Relaxed structures from a DFT study of Fe on Ga's site at the intrinsic stacking fault on (111) in GaN (F-43m)

They can include metastable forms and reference structures, such as a clean host or a free molecule. Learned potentials proposed many of the starting structures, and made any amorphous part.

A guest at one site (FeGa95N96, net moment 5 μB), relaxed in r2SCAN:
192
Lattice="9.543 -5.5097 0 0 11.0193 0 0 0 20.7713" pbc="T T T"
Ga 4.773 -2.755 0.002
Ga 7.953 -2.755 0.001
Ga 3.184 -0.001 0.003
Ga 6.363 0 0.002
Ga 1.591 2.758 0.003
Ga 4.772 2.755 0.001
Ga 7.952 2.755 0.002
Ga 0.001 5.511 0.002
Ga 3.181 5.511 0.002
Ga 6.362 5.509 0.002
Ga 9.541 5.509 0.003
Ga 1.591 8.265 0.001
N 4.773 -2.755 1.951
N 7.953 -2.755 1.951
N 3.183 -0.001 1.954
N 6.363 0 1.951
N 1.591 2.757 1.954
N 4.772 2.755 1.951
N 7.952 2.755 1.951
N 0.001 5.511 1.951
N 3.181 5.511 1.951
N 6.362 5.51 1.951
N 9.542 5.509 1.954
N 1.591 8.265 1.951
Ga 6.363 -3.673 2.598
Ga 1.591 -0.918 2.598
Ga 4.773 -0.919 2.6
Ga 7.954 -0.918 2.598
Ga 0.001 1.837 2.598
Ga 3.181 1.837 2.598
Ga 6.362 1.837 2.598
Ga 1.591 4.593 2.6
Ga 4.771 4.591 2.598
Ga 7.952 4.591 2.6
Ga 0 7.347 2.598
Ga 3.182 7.347 2.598
N 6.363 -3.673 4.548
N 1.591 -0.918 4.548
N 4.773 -0.918 4.549
N 7.953 -0.918 4.548
N 0 1.837 4.548
N 3.182 1.837 4.548
N 6.362 1.837 4.548
N 1.591 4.592 4.549
N 4.772 4.592 4.548
N 7.952 4.591 4.549
N 0 7.347 4.548
N 3.182 7.347 4.548
Ga 7.953 -4.591 5.195
Ga 3.182 -1.836 5.195
Ga 6.363 -1.837 5.196
Ga 1.591 0.919 5.195
Ga 4.772 0.919 5.195
Ga 7.953 0.919 5.195
Ga 0.001 3.673 5.195
Ga 3.181 3.673 5.195
Ga 6.362 3.673 5.195
Ga 1.591 6.429 5.195
Ga 4.772 6.428 5.195
Ga 0.001 9.183 5.195
N 7.953 -4.591 7.145
N 3.182 -1.836 7.145
N 6.363 -1.836 7.145
N 1.591 0.919 7.145
N 4.772 0.919 7.145
N 7.953 0.919 7.144
N 0.001 3.673 7.145
N 3.182 3.673 7.145
N 6.362 3.673 7.145
N 1.591 6.428 7.145
N 4.772 6.428 7.144
N 0.001 9.183 7.145
Ga 4.772 -2.755 7.793
Ga 7.953 -2.755 7.793
Ga 0.001 0 7.793
Ga 3.182 0 7.793
Ga 6.363 0 7.793
Ga 1.591 2.755 7.793
Ga 4.772 2.755 7.793
Ga 7.953 2.755 7.793
Ga 0 5.51 7.793
Ga 3.182 5.51 7.793
Ga 6.362 5.51 7.793
Ga 1.591 8.265 7.793
N 4.772 -2.755 9.741
N 7.953 -2.754 9.741
N 0.001 0 9.741
N 3.182 0 9.741
N 6.363 0 9.741
N 1.591 2.755 9.741
N 4.772 2.755 9.741
N 7.953 2.755 9.741
N 0 5.51 9.741
N 3.182 5.51 9.741
N 6.362 5.51 9.741
N 1.591 8.265 9.741
Ga 7.953 -4.591 10.387
Ga 3.182 -1.836 10.387
Ga 6.362 -1.836 10.387
Ga 1.591 0.919 10.387
Ga 4.772 0.919 10.387
Ga 7.953 0.919 10.387
Ga 0 3.674 10.387
Ga 3.181 3.674 10.387
Ga 6.363 3.674 10.387
Ga 1.591 6.428 10.387
Ga 4.772 6.428 10.387
Ga 0 9.183 10.387
N 7.953 -4.591 12.335
N 3.181 -1.836 12.335
N 6.362 -1.836 12.335
N 1.591 0.919 12.335
N 4.772 0.919 12.335
N 7.953 0.919 12.335
N 0 3.673 12.335
N 3.182 3.673 12.335
N 6.363 3.674 12.335
N 1.591 6.427 12.335
N 4.772 6.428 12.335
N 0 9.183 12.335
Ga 4.772 -2.755 12.98
Ga 7.952 -2.754 12.978
Ga 0 0 12.979
Ga 3.182 0 12.979
Ga 6.362 0 12.98
Ga 1.591 2.755 12.979
Ga 4.773 2.756 12.978
Ga 7.953 2.755 12.98
Ga 0 5.51 12.98
Ga 3.182 5.51 12.98
Ga 6.363 5.51 12.98
Ga 1.591 8.264 12.978
N 4.772 -2.754 14.93
N 7.951 -2.754 14.927
N 0 0 14.929
N 3.182 0 14.929
N 6.362 0 14.93
N 1.591 2.755 14.929
N 4.774 2.756 14.927
N 7.953 2.755 14.93
N 0 5.51 14.93
N 3.182 5.51 14.93
N 6.363 5.51 14.93
N 1.591 8.263 14.927
Ga 6.362 -3.673 15.578
Ga 1.591 -0.919 15.574
Ga 4.772 -0.918 15.578
Ga 7.953 -0.918 15.578
Ga 0 1.837 15.574
Ga 3.182 1.837 15.574
Ga 6.362 1.837 15.578
Ga 1.591 4.592 15.578
Ga 4.772 4.592 15.578
Ga 7.953 4.592 15.578
Ga 0.001 7.346 15.578
Ga 3.181 7.346 15.578
N 6.36 -3.673 17.528
N 9.531 -3.665 17.522
N 4.773 -0.918 17.527
N 7.952 -0.916 17.528
N 3.194 1.844 17.522
N 6.365 1.837 17.528
N 1.591 4.592 17.527
N 4.773 4.594 17.528
N 7.952 4.591 17.527
N -0.001 7.344 17.528
N 3.183 7.344 17.528
N 1.591 10.086 17.522
Ga 3.184 -1.838 18.176
Ga 6.363 -1.837 18.175
Fe 1.591 0.919 18.175
Ga 4.775 0.917 18.176
Ga 7.953 0.919 18.176
Ga 0 3.676 18.176
Ga 3.182 3.676 18.176
Ga 6.362 3.673 18.175
Ga 9.541 3.672 18.176
Ga 1.591 6.429 18.175
Ga 4.772 6.428 18.176
Ga 7.95 6.427 18.176
N 7.952 -4.591 20.125
N 3.182 -1.837 20.125
N 6.363 -1.836 20.125
N 1.591 0.919 20.142
N 4.773 0.918 20.125
N 7.953 0.919 20.126
N 0 3.674 20.125
N 3.182 3.674 20.125
N 6.362 3.673 20.125
N 1.591 6.429 20.125
N 4.772 6.428 20.126
N 0 9.183 20.125

A guest at one site (FeGa95N96, net moment 5 μB), relaxed in r2SCAN:
192
Lattice="9.543 -5.5097 0 0 11.0193 0 0 0 20.7713" pbc="T T T"
Ga 4.772 -2.755 0.001
Ga 7.953 -2.755 0.001
Ga 0 0 0.001
Ga 3.181 0 0.001
Ga 6.362 0 0.001
Ga 1.591 2.755 0.001
Ga 4.772 2.755 0.001
Ga 7.953 2.755 0.001
Ga 0 5.51 0.001
Ga 3.181 5.51 0.001
Ga 6.362 5.51 0.001
Ga 1.591 8.264 0.001
N 4.772 -2.755 1.95
N 7.953 -2.755 1.95
N 0 0 1.95
N 3.181 0 1.95
N 6.362 0 1.95
N 1.591 2.755 1.95
N 4.772 2.755 1.95
N 7.953 2.755 1.95
N 0 5.509 1.95
N 3.181 5.509 1.95
N 6.362 5.51 1.95
N 1.591 8.264 1.95
Ga 6.362 -3.673 2.598
Ga 1.591 -0.918 2.597
Ga 4.772 -0.918 2.597
Ga 7.953 -0.918 2.598
Ga 0 1.836 2.597
Ga 3.181 1.836 2.597
Ga 6.363 1.837 2.598
Ga 1.591 4.591 2.597
Ga 4.772 4.591 2.598
Ga 7.953 4.591 2.598
Ga 0 7.346 2.598
Ga 3.181 7.346 2.598
N 6.362 -3.673 4.547
N 1.591 -0.918 4.547
N 4.772 -0.918 4.547
N 7.952 -0.918 4.547
N 0 1.836 4.547
N 3.181 1.837 4.547
N 6.363 1.837 4.547
N 1.591 4.591 4.547
N 4.772 4.591 4.547
N 7.953 4.591 4.547
N 0 7.346 4.547
N 3.181 7.346 4.547
Ga 7.952 -4.591 5.194
Ga 3.181 -1.837 5.194
Ga 6.362 -1.836 5.195
Ga 1.591 0.918 5.194
Ga 4.772 0.919 5.194
Ga 7.953 0.918 5.195
Ga 0 3.673 5.194
Ga 3.182 3.673 5.194
Ga 6.363 3.673 5.195
Ga 1.591 6.427 5.195
Ga 4.772 6.428 5.195
Ga 0.001 9.182 5.194
N 7.952 -4.59 7.143
N 6.362 -1.836 7.144
N 9.542 -1.836 7.143
N 1.591 0.918 7.144
N 4.773 0.919 7.143
N 7.953 0.918 7.144
N 3.183 3.673 7.143
N 6.363 3.673 7.144
N 1.591 6.427 7.144
N 4.772 6.428 7.144
N 0.001 9.181 7.143
N 3.181 9.181 7.143
Ga 4.772 -2.755 7.794
Ga 7.952 -2.755 7.793
Ga 3.184 -0.001 7.79
Ga 6.362 0 7.794
Ga 1.591 2.757 7.79
Ga 4.772 2.755 7.793
Ga 7.953 2.755 7.794
Ga 0 5.509 7.794
Ga 3.182 5.509 7.794
Ga 6.362 5.51 7.794
Ga 9.541 5.508 7.79
Ga 1.591 8.264 7.793
N 7.952 -2.755 9.741
N 3.198 -0.01 9.735
N 6.366 0 9.741
N 9.542 0.003 9.741
N 1.591 2.774 9.735
N 4.772 2.755 9.741
N 7.951 2.752 9.741
N 3.183 5.513 9.741
N 6.359 5.509 9.741
N 9.527 5.5 9.735
N 1.591 8.264 9.741
N 4.774 8.262 9.741
Ga 6.362 -1.836 10.387
Ga 9.541 -1.834 10.388
Fe 1.591 0.918 10.385
Ga 4.775 0.919 10.388
Ga 7.953 0.918 10.389
Ga 3.184 3.676 10.388
Ga 6.363 3.673 10.387
Ga 1.591 6.427 10.387
Ga 4.772 6.428 10.389
Ga 7.949 6.429 10.388
Ga -0.001 9.179 10.388
Ga 3.182 9.179 10.388
N 7.952 -4.592 12.336
N 3.182 -1.837 12.336
N 6.362 -1.837 12.336
N 1.591 0.918 12.346
N 4.773 0.918 12.336
N 7.953 0.918 12.337
N 0 3.674 12.336
N 3.181 3.674 12.336
N 6.362 3.673 12.336
N 1.591 6.428 12.336
N 4.772 6.428 12.337
N -0.001 9.182 12.336
Ga 4.773 -2.755 12.981
Ga 7.953 -2.755 12.981
Ga 3.184 -0.002 12.982
Ga 6.363 -0.001 12.982
Ga 1.591 2.758 12.982
Ga 4.771 2.754 12.981
Ga 7.952 2.754 12.982
Ga 0 5.511 12.982
Ga 3.181 5.51 12.981
Ga 6.362 5.509 12.982
Ga 9.54 5.508 12.982
Ga 1.591 8.265 12.981
N 4.772 -2.755 14.931
N 7.953 -2.755 14.931
N 3.183 -0.001 14.933
N 6.363 -0.001 14.931
N 1.591 2.756 14.933
N 4.772 2.755 14.931
N 7.952 2.754 14.931
N 0 5.51 14.931
N 3.181 5.51 14.931
N 6.362 5.509 14.931
N 9.542 5.509 14.933
N 1.591 8.265 14.931
Ga 6.363 -3.674 15.578
Ga 1.591 -0.918 15.578
Ga 4.773 -0.919 15.58
Ga 7.953 -0.919 15.578
Ga 0 1.836 15.578
Ga 3.181 1.836 15.578
Ga 6.362 1.836 15.578
Ga 1.591 4.593 15.58
Ga 4.771 4.591 15.578
Ga 7.951 4.59 15.58
Ga 0 7.347 15.578
Ga 3.181 7.346 15.578
N 6.362 -3.673 17.528
N 1.591 -0.918 17.528
N 4.772 -0.919 17.529
N 7.953 -0.918 17.528
N 0 1.836 17.528
N 3.181 1.836 17.528
N 6.362 1.836 17.528
N 1.591 4.592 17.529
N 4.772 4.591 17.528
N 7.952 4.591 17.529
N 0 7.346 17.528
N 3.181 7.346 17.528
Ga 7.953 -4.592 18.175
Ga 3.181 -1.837 18.175
Ga 6.363 -1.837 18.176
Ga 1.591 0.918 18.175
Ga 4.772 0.918 18.175
Ga 7.953 0.918 18.175
Ga 0 3.673 18.175
Ga 3.181 3.673 18.175
Ga 6.362 3.673 18.176
Ga 1.591 6.428 18.176
Ga 4.772 6.428 18.175
Ga 0 9.183 18.175
N 7.953 -4.591 20.125
N 3.181 -1.837 20.125
N 6.362 -1.837 20.125
N 1.591 0.918 20.125
N 4.772 0.918 20.125
N 7.953 0.918 20.125
N 0 3.673 20.125
N 3.181 3.673 20.125
N 6.362 3.673 20.125
N 1.591 6.428 20.125
N 4.772 6.428 20.125
N 0 9.183 20.125

A guest at one site (FeGa95N96, net moment 5 μB), relaxed in r2SCAN:
192
Lattice="9.543 -5.5097 0 0 11.0193 0 0 0 20.7713" pbc="T T T"
Ga 4.772 -2.755 0
Ga 7.953 -2.755 0
Ga 0 0 0.001
Ga 3.181 0 0
Ga 6.362 0 0.001
Ga 1.591 2.755 0
Ga 4.772 2.755 0
Ga 7.953 2.755 0
Ga 0 5.509 0
Ga 3.181 5.51 0.001
Ga 6.362 5.509 0.001
Ga 1.591 8.264 0
N 4.771 -2.755 1.95
N 7.953 -2.755 1.95
N 3.182 0 1.95
N 1.591 2.755 1.95
N 4.773 2.755 1.95
N 7.953 2.755 1.95
N 0 5.509 1.95
N 6.362 5.51 1.95
N 1.591 8.264 1.95
N 0 0 1.95
N 6.362 0 1.951
N 3.181 5.51 1.951
Ga 6.362 -3.673 2.596
Ga 1.591 -0.919 2.597
Ga 4.772 -0.918 2.598
Ga 7.953 -0.919 2.598
Ga 0 1.837 2.597
Ga 3.182 1.837 2.596
Ga 6.363 1.836 2.598
Ga 1.591 4.591 2.598
Ga 4.772 4.591 2.598
Ga 7.953 4.591 2.597
Ga 0 7.345 2.596
Ga 3.181 7.346 2.598
N 6.361 -3.672 4.545
N 1.591 -0.919 4.547
N 4.772 -0.918 4.548
N 7.953 -0.919 4.548
N 0 1.837 4.547
N 3.183 1.837 4.545
N 6.363 1.837 4.548
N 1.591 4.591 4.548
N 4.772 4.591 4.548
N 7.953 4.591 4.547
N 0 7.344 4.545
N 3.181 7.346 4.548
Ga 7.952 -4.591 5.192
Ga 3.181 -1.837 5.195
Ga 6.362 -1.837 5.195
Ga 1.592 0.919 5.192
Ga 4.772 0.918 5.195
Ga 7.953 0.918 5.195
Ga 0 3.673 5.195
Ga 3.182 3.673 5.195
Ga 6.363 3.673 5.195
Ga 1.591 6.428 5.195
Ga 4.772 6.428 5.195
Ga 0 9.182 5.192
N 7.939 -4.583 7.139
N 3.182 -1.837 7.145
N 6.361 -1.834 7.145
N 1.605 0.926 7.139
N 4.775 0.919 7.145
N 7.952 0.916 7.145
N 0 3.674 7.145
N 3.183 3.675 7.145
N 6.362 3.673 7.145
N 1.592 6.425 7.145
N 4.769 6.428 7.145
N 0 9.167 7.139
Ga 4.773 -2.755 7.794
Ga 7.952 -2.752 7.794
Fe 0 0 7.794
Ga 3.184 -0.001 7.794
Ga 6.362 0 7.794
Ga 1.592 2.758 7.794
Ga 4.771 2.754 7.794
Ga 7.951 2.753 7.794
Ga 0 5.51 7.794
Ga 3.181 5.51 7.794
Ga 6.36 5.509 7.794
Ga 1.593 8.262 7.794
N 4.772 -2.755 9.742
N 7.952 -2.754 9.742
N 3.182 0 9.742
N 6.362 0 9.742
N 1.592 2.755 9.742
N 4.772 2.755 9.742
N 7.953 2.754 9.742
N 0 5.509 9.742
N 3.181 5.51 9.742
N 6.361 5.51 9.742
N 1.591 8.263 9.742
N 0 0 9.755
Ga 7.95 -4.59 10.39
Ga 3.181 -1.836 10.388
Ga 6.362 -1.836 10.389
Ga 1.594 0.92 10.39
Ga 4.773 0.919 10.389
Ga 7.953 0.917 10.389
Ga 0 3.673 10.388
Ga 3.182 3.673 10.389
Ga 6.363 3.673 10.388
Ga 1.591 6.427 10.389
Ga 4.771 6.428 10.389
Ga 0 9.179 10.39
N 7.951 -4.591 12.339
N 3.181 -1.837 12.336
N 6.362 -1.836 12.337
N 1.593 0.919 12.339
N 4.772 0.918 12.337
N 7.953 0.918 12.337
N 0 3.673 12.336
N 3.182 3.673 12.337
N 6.362 3.673 12.336
N 1.591 6.427 12.337
N 4.771 6.428 12.337
N 0 9.181 12.339
Ga 4.772 -2.755 12.981
Ga 7.953 -2.754 12.982
Ga 0 0 12.978
Ga 3.182 0 12.982
Ga 6.362 0 12.981
Ga 1.591 2.755 12.982
Ga 4.772 2.755 12.981
Ga 7.952 2.754 12.982
Ga 0 5.509 12.981
Ga 3.181 5.509 12.981
Ga 6.361 5.509 12.982
Ga 1.591 8.264 12.982
N 4.772 -2.755 14.931
N 7.953 -2.755 14.932
N 0 0 14.93
N 3.182 0 14.932
N 6.362 0 14.931
N 1.591 2.755 14.932
N 4.772 2.755 14.931
N 7.953 2.754 14.932
N 0 5.51 14.931
N 3.181 5.509 14.931
N 6.362 5.509 14.932
N 1.591 8.264 14.932
Ga 6.362 -3.673 15.579
Ga 1.591 -0.918 15.578
Ga 4.772 -0.919 15.579
Ga 7.953 -0.918 15.579
Ga 0 1.836 15.578
Ga 3.181 1.836 15.579
Ga 6.362 1.836 15.579
Ga 1.591 4.591 15.579
Ga 4.772 4.591 15.579
Ga 7.953 4.591 15.578
Ga 0 7.346 15.579
Ga 3.182 7.346 15.579
N 6.362 -3.673 17.528
N 1.591 -0.918 17.528
N 4.772 -0.918 17.528
N 7.953 -0.918 17.528
N 0 1.836 17.528
N 3.181 1.836 17.528
N 6.362 1.836 17.528
N 1.591 4.591 17.528
N 4.772 4.591 17.528
N 7.953 4.591 17.528
N 0 7.346 17.528
N 3.181 7.346 17.528
Ga 7.953 -4.592 18.175
Ga 3.181 -1.837 18.175
Ga 6.362 -1.837 18.175
Ga 1.591 0.918 18.175
Ga 4.772 0.918 18.175
Ga 7.953 0.918 18.175
Ga 0 3.673 18.175
Ga 3.181 3.673 18.175
Ga 6.363 3.673 18.175
Ga 1.591 6.428 18.175
Ga 4.772 6.428 18.175
Ga 0 9.183 18.175
N 7.953 -4.592 20.125
N 3.181 -1.837 20.124
N 6.362 -1.837 20.125
N 1.591 0.918 20.125
N 4.772 0.918 20.125
N 7.953 0.918 20.125
N 0 3.673 20.124
N 3.182 3.673 20.125
N 6.363 3.673 20.124
N 1.591 6.428 20.125
N 4.772 6.428 20.125
N 0 9.183 20.125

A guest at one site (FeGa95N96, net moment 5 μB), relaxed in r2SCAN:
192
Lattice="9.543 -5.5097 0 0 11.0193 0 0 0 20.7713" pbc="T T T"
Ga 4.773 -2.755 0.001
Ga 7.953 -2.755 0.001
Ga 0.001 0 0.001
Ga 3.182 0 0.001
Ga 6.363 0 0.001
Ga 1.591 2.754 0.001
Ga 4.772 2.754 0.002
Ga 7.953 2.755 0.001
Ga 0.001 5.51 0.001
Ga 3.182 5.509 0.001
Ga 6.363 5.509 0.001
Ga 1.591 8.264 0.001
N 4.772 -2.755 1.951
N 7.953 -2.755 1.951
N 0.001 0 1.951
N 3.182 0 1.951
N 6.363 0 1.951
N 1.591 2.755 1.951
N 4.772 2.754 1.951
N 7.953 2.755 1.951
N 0.001 5.51 1.951
N 3.182 5.509 1.95
N 6.363 5.509 1.951
N 1.591 8.264 1.951
Ga 6.363 -3.673 2.598
Ga 1.591 -0.918 2.598
Ga 4.772 -0.918 2.598
Ga 7.953 -0.918 2.598
Ga 0.001 1.836 2.598
Ga 3.182 1.836 2.598
Ga 6.363 1.836 2.598
Ga 1.591 4.591 2.598
Ga 4.772 4.591 2.598
Ga 7.953 4.591 2.598
Ga 0.001 7.346 2.598
Ga 3.182 7.346 2.598
N 6.363 -3.673 4.548
N 1.591 -0.919 4.548
N 4.772 -0.918 4.547
N 7.953 -0.919 4.547
N 0.001 1.836 4.548
N 3.182 1.836 4.548
N 6.363 1.836 4.547
N 1.591 4.591 4.547
N 4.772 4.591 4.547
N 7.953 4.591 4.548
N 0.001 7.346 4.548
N 3.182 7.346 4.547
Ga 7.953 -4.592 5.195
Ga 3.182 -1.837 5.194
Ga 6.363 -1.837 5.195
Ga 1.591 0.918 5.195
Ga 4.772 0.918 5.195
Ga 7.953 0.918 5.195
Ga 0.001 3.673 5.194
Ga 3.182 3.673 5.195
Ga 6.362 3.673 5.194
Ga 1.591 6.428 5.195
Ga 4.772 6.428 5.195
Ga 0.001 9.182 5.195
N 7.953 -4.592 7.144
N 3.182 -1.837 7.143
N 6.362 -1.837 7.144
N 1.591 0.918 7.144
N 4.772 0.918 7.144
N 7.953 0.918 7.144
N 0.001 3.673 7.143
N 3.182 3.673 7.144
N 6.362 3.673 7.143
N 1.591 6.427 7.144
N 4.772 6.428 7.144
N 0.001 9.182 7.144
Ga 4.772 -2.755 7.793
Ga 7.953 -2.754 7.792
Ga 0.001 0 7.792
Ga 3.182 -0.001 7.792
Ga 6.363 0 7.793
Ga 1.591 2.755 7.792
Ga 4.772 2.754 7.793
Ga 7.953 2.754 7.792
Ga 0.001 5.51 7.793
Ga 3.182 5.509 7.793
Ga 6.362 5.509 7.792
Ga 1.592 8.264 7.792
N 4.773 -2.756 9.741
N 7.954 -2.753 9.739
N 0.001 0 9.74
N 3.183 -0.001 9.739
N 6.363 0 9.741
N 1.591 2.756 9.739
N 4.771 2.754 9.741
N 7.952 2.754 9.739
N 0.001 5.51 9.741
N 3.182 5.509 9.741
N 6.361 5.508 9.739
N 1.593 8.264 9.739
Ga 7.951 -4.59 10.384
Ga 3.182 -1.837 10.387
Ga 6.363 -1.837 10.388
Ga 1.593 0.919 10.384
Ga 4.772 0.918 10.388
Ga 7.953 0.918 10.388
Ga 0.001 3.674 10.387
Ga 3.181 3.673 10.388
Ga 6.362 3.672 10.387
Ga 1.591 6.428 10.388
Ga 4.772 6.427 10.388
Ga 0.001 9.18 10.384
N 7.937 -4.582 12.329
N 3.182 -1.837 12.335
N 6.361 -1.834 12.336
N 1.607 0.927 12.329
N 4.775 0.918 12.336
N 7.952 0.915 12.336
N 0.001 3.673 12.335
N 3.183 3.675 12.336
N 6.362 3.673 12.335
N 1.592 6.425 12.336
N 4.769 6.428 12.336
N 0.001 9.164 12.329
Ga 4.773 -2.756 12.98
Ga 7.952 -2.752 12.982
Fe 0.001 0 12.978
Ga 3.185 -0.001 12.982
Ga 6.362 0 12.982
Ga 1.592 2.758 12.982
Ga 4.771 2.754 12.98
Ga 7.95 2.752 12.982
Ga 0 5.51 12.98
Ga 3.182 5.509 12.982
Ga 6.359 5.508 12.982
Ga 1.594 8.262 12.982
N 4.772 -2.755 14.931
N 7.953 -2.754 14.931
N 0.001 0 14.945
N 3.182 -0.001 14.931
N 6.363 0 14.932
N 1.591 2.755 14.931
N 4.772 2.754 14.931
N 7.952 2.754 14.931
N 0.001 5.51 14.931
N 3.182 5.509 14.932
N 6.362 5.509 14.931
N 1.592 8.264 14.931
Ga 6.363 -3.673 15.578
Ga 1.593 -0.92 15.58
Ga 4.773 -0.919 15.579
Ga 7.953 -0.918 15.579
Ga 0.001 1.839 15.58
Ga 3.181 1.836 15.578
Ga 6.362 1.836 15.579
Ga 1.591 4.592 15.579
Ga 4.772 4.591 15.579
Ga 7.951 4.59 15.58
Ga 0.001 7.346 15.578
Ga 3.182 7.346 15.579
N 6.363 -3.674 17.528
N 1.593 -0.92 17.53
N 4.773 -0.919 17.528
N 7.953 -0.918 17.528
N 0.001 1.838 17.53
N 3.181 1.836 17.528
N 6.362 1.836 17.529
N 1.591 4.592 17.528
N 4.772 4.591 17.528
N 7.951 4.59 17.53
N 0.001 7.346 17.528
N 3.182 7.346 17.528
Ga 7.953 -4.592 18.175
Ga 3.183 -1.838 18.177
Ga 6.363 -1.837 18.176
Ga 1.591 0.918 18.175
Ga 4.772 0.918 18.176
Ga 7.953 0.919 18.176
Ga 0.001 3.674 18.177
Ga 3.181 3.673 18.176
Ga 6.361 3.672 18.177
Ga 1.591 6.428 18.176
Ga 4.773 6.427 18.176
Ga 0.001 9.183 18.175
N 7.953 -4.592 20.125
N 3.182 -1.837 20.126
N 6.363 -1.837 20.125
N 1.591 0.918 20.125
N 4.772 0.918 20.125
N 7.953 0.918 20.125
N 0.001 3.673 20.126
N 3.181 3.673 20.125
N 6.362 3.673 20.126
N 1.591 6.428 20.125
N 4.772 6.428 20.125
N 0.001 9.182 20.125

A guest at one site (FeGa95N96, net moment 5 μB), relaxed in r2SCAN:
192
Lattice="9.543 -5.5097 0 0 11.0193 0 0 0 20.7713" pbc="T T T"
Ga 4.771 -2.754 0.001
Ga 7.952 -2.754 -0.001
Ga 0 0.001 0
Ga 3.181 0 0
Ga 6.362 0.001 0.001
Ga 1.591 2.756 0
Ga 4.772 2.756 -0.001
Ga 7.953 2.755 0.001
Ga 0 5.51 0.001
Ga 3.181 5.51 0.001
Ga 6.362 5.51 0.001
Ga 1.591 8.264 -0.001
N 7.951 -2.753 1.948
N 0 0 1.95
N 3.181 0 1.95
N 1.591 2.756 1.95
N 4.773 2.756 1.948
N 1.591 8.263 1.948
N 4.771 -2.754 1.951
N 6.362 0.001 1.951
N 7.953 2.755 1.951
N 0 5.51 1.951
N 3.181 5.51 1.951
N 6.362 5.51 1.951
Ga 6.362 -3.672 2.598
Ga 1.591 -0.918 2.595
Ga 4.772 -0.918 2.598
Ga 7.953 -0.918 2.598
Ga 0 1.838 2.595
Ga 3.182 1.837 2.595
Ga 6.362 1.837 2.598
Ga 1.591 4.592 2.598
Ga 4.772 4.592 2.598
Ga 7.953 4.592 2.598
Ga 0 7.347 2.598
Ga 3.181 7.347 2.598
N 6.36 -3.672 4.548
N 9.53 -3.665 4.542
N 4.772 -0.918 4.548
N 7.951 -0.916 4.548
N 3.194 1.845 4.542
N 6.365 1.837 4.548
N 1.591 4.593 4.548
N 4.773 4.594 4.548
N 7.952 4.592 4.548
N -0.001 7.345 4.548
N 3.182 7.345 4.548
N 1.591 10.087 4.542
Ga 3.184 -1.838 5.196
Ga 6.363 -1.836 5.195
Fe 1.591 0.919 5.196
Ga 4.774 0.918 5.196
Ga 7.953 0.919 5.196
Ga 0 3.677 5.196
Ga 3.182 3.677 5.196
Ga 6.361 3.673 5.195
Ga 9.541 3.672 5.196
Ga 1.591 6.429 5.195
Ga 4.772 6.429 5.196
Ga 7.95 6.427 5.196
N 7.952 -4.591 7.145
N 3.182 -1.837 7.145
N 6.362 -1.836 7.145
N 4.772 0.919 7.145
N 7.953 0.919 7.146
N 0 3.674 7.145
N 3.181 3.674 7.145
N 6.362 3.674 7.145
N 1.591 6.429 7.145
N 4.772 6.429 7.146
N 0 9.183 7.145
N 1.591 0.919 7.162
Ga 4.772 -2.755 7.795
Ga 7.953 -2.754 7.794
Ga 3.184 -0.001 7.796
Ga 6.363 0 7.795
Ga 1.591 2.759 7.796
Ga 4.772 2.755 7.794
Ga 7.952 2.755 7.795
Ga 0 5.511 7.795
Ga 3.181 5.511 7.795
Ga 6.362 5.51 7.795
Ga 9.541 5.509 7.796
Ga 1.591 8.265 7.794
N 4.772 -2.754 9.742
N 7.953 -2.754 9.742
N 3.183 -0.001 9.744
N 6.363 0 9.742
N 1.591 2.758 9.744
N 4.772 2.755 9.742
N 7.952 2.755 9.742
N 0 5.511 9.742
N 3.181 5.511 9.742
N 6.362 5.51 9.742
N 9.541 5.509 9.744
N 1.591 8.265 9.742
Ga 7.952 -4.591 10.389
Ga 3.181 -1.837 10.389
Ga 6.362 -1.836 10.389
Ga 1.591 0.919 10.385
Ga 4.773 0.919 10.389
Ga 7.953 0.919 10.389
Ga 0 3.674 10.389
Ga 3.182 3.674 10.389
Ga 6.362 3.674 10.389
Ga 1.591 6.429 10.389
Ga 4.772 6.429 10.389
Ga 0 9.183 10.389
N 7.952 -4.591 12.337
N 3.181 -1.836 12.337
N 6.362 -1.836 12.336
N 1.591 0.919 12.335
N 4.772 0.919 12.337
N 7.953 0.919 12.336
N 0 3.674 12.337
N 3.181 3.674 12.337
N 6.362 3.674 12.336
N 1.591 6.428 12.336
N 4.772 6.428 12.336
N 0 9.183 12.337
Ga 4.772 -2.754 12.981
Ga 7.952 -2.754 12.982
Ga 0 0.001 12.98
Ga 3.181 0.001 12.98
Ga 6.362 0.001 12.981
Ga 1.591 2.755 12.98
Ga 4.772 2.756 12.982
Ga 7.953 2.755 12.981
Ga 0 5.51 12.981
Ga 3.181 5.51 12.981
Ga 6.362 5.51 12.981
Ga 1.591 8.265 12.982
N 4.772 -2.754 14.931
N 7.952 -2.754 14.931
N 0 0.001 14.93
N 3.181 0.001 14.93
N 6.362 0.001 14.931
N 1.591 2.755 14.93
N 4.772 2.755 14.931
N 7.953 2.755 14.931
N 0 5.51 14.931
N 3.181 5.51 14.931
N 6.362 5.51 14.931
N 1.591 8.265 14.931
Ga 6.362 -3.673 15.578
Ga 1.591 -0.918 15.578
Ga 4.771 -0.918 15.578
Ga 7.953 -0.918 15.578
Ga 0 1.837 15.578
Ga 3.181 1.837 15.578
Ga 6.362 1.837 15.578
Ga 1.591 4.592 15.578
Ga 4.772 4.592 15.578
Ga 7.953 4.592 15.578
Ga 0 7.347 15.578
Ga 3.181 7.347 15.578
N 6.362 -3.672 17.528
N 1.591 -0.918 17.528
N 4.771 -0.918 17.527
N 7.953 -0.918 17.528
N 0 1.837 17.528
N 3.181 1.837 17.528
N 6.362 1.837 17.528
N 1.591 4.592 17.527
N 4.772 4.592 17.528
N 7.953 4.592 17.527
N 0 7.347 17.528
N 3.181 7.347 17.528
Ga 7.953 -4.591 18.175
Ga 3.181 -1.836 18.175
Ga 6.362 -1.836 18.175
Ga 1.591 0.919 18.175
Ga 4.772 0.919 18.175
Ga 7.953 0.919 18.175
Ga 0 3.674 18.175
Ga 3.181 3.674 18.175
Ga 6.363 3.674 18.175
Ga 1.591 6.428 18.175
Ga 4.772 6.429 18.175
Ga 0 9.183 18.175
N 7.953 -4.591 20.124
N 3.181 -1.836 20.124
N 6.361 -1.836 20.124
N 1.591 0.919 20.124
N 4.772 0.919 20.124
N 7.953 0.919 20.125
N 0 3.674 20.124
N 3.181 3.674 20.124
N 6.363 3.674 20.124
N 1.591 6.428 20.124
N 4.772 6.429 20.125
N 0 9.183 20.124
